Relaxed crystal structures

RbAsCl4 (P21/c), relaxed in r2SCAN+rVV10:
{"group": "P2_1/c", "cell": {"a": 7.01, "b": 11.416, "c": 9.224, "beta": 96.27}, "sites": [["Rb", "4e", 0.1781, 0.1386, 0.3853], ["As", "4e", 0.3322, 0.5065, 0.3186], ["Cl", "4e", 0.0632, 0.109, 0.7233], ["Cl", "4e", 0.1508, 0.6283, 0.4231], ["Cl", "4e", 0.3664, 0.131, 0.0755], ["Cl", "4e", 0.3275, 0.6068, 0.1004]]}

Rb4TlSbCl12 (P4/mmm), relaxed in r2SCAN+rVV10:
{"group": "P4/mmm", "cell": {"a": 7.167, "c": 9.966}, "sites": [["Rb", "4i", 0, 0.5, 0.2254], ["Tl", "1a", 0, 0, 0], ["Sb", "1d", 0.5, 0.5, 0.5], ["Cl", "2g", 0, 0, 0.2624], ["Cl", "2h", 0.5, 0.5, 0.2605], ["Cl", "4j", 0.2546, 0.2546, 0], ["Cl", "4k", 0.2638, 0.2638, 0.5]]}

Rb2AgHg2Cl8 (C2/m), relaxed in r2SCAN+rVV10:
{"group": "C2/m", "cell": {"a": 11.456, "b": 6.81, "c": 9.529, "beta": 107.79}, "sites": [["Rb", "4i", 0.4016, 0, 0.174], ["Ag", "2a", 0, 0, 0], ["Hg", "4i", 0.1382, 0, 0.3986], ["Cl", "4i", 0.0762, 0, 0.6981], ["Cl", "4i", 0.3505, 0, 0.5052], ["Cl", "8j", 0.1427, 0.2491, 0.1383]]}

Rb3Sc2Cl9 (R-3c), relaxed in r2SCAN+rVV10:
{"group": "R-3c", "cell": {"a": 12.28, "c": 17.547}, "sites": [["Rb", "18e", 0.3385, 0, 0.25], ["Sc", "12c", 0, 0, 0.1509], ["Cl", "18e", 0.8431, 0, 0.25], ["Cl", "36f", 0.0049, 0.1744, 0.413]]}

Rb4TlSbCl12 (I41/amd), no spin, relaxed in r2SCAN+rVV10:
{"group": "I4_1/amd", "origin": 2, "cell": {"a": 10.083, "c": 20.176}, "sites": [["Rb", "16f", 0.2222, 0, 0], ["Tl", "4a", 0, 0.75, 0.125], ["Sb", "4b", 0, 0.25, 0.375], ["Cl", "8e", 0, 0.25, 0.0031], ["Cl", "8e", 0, 0.25, 0.4935], ["Cl", "16h", 0, 0.4926, 0.1298], ["Cl", "16h", 0, 0.4873, 0.376]]}
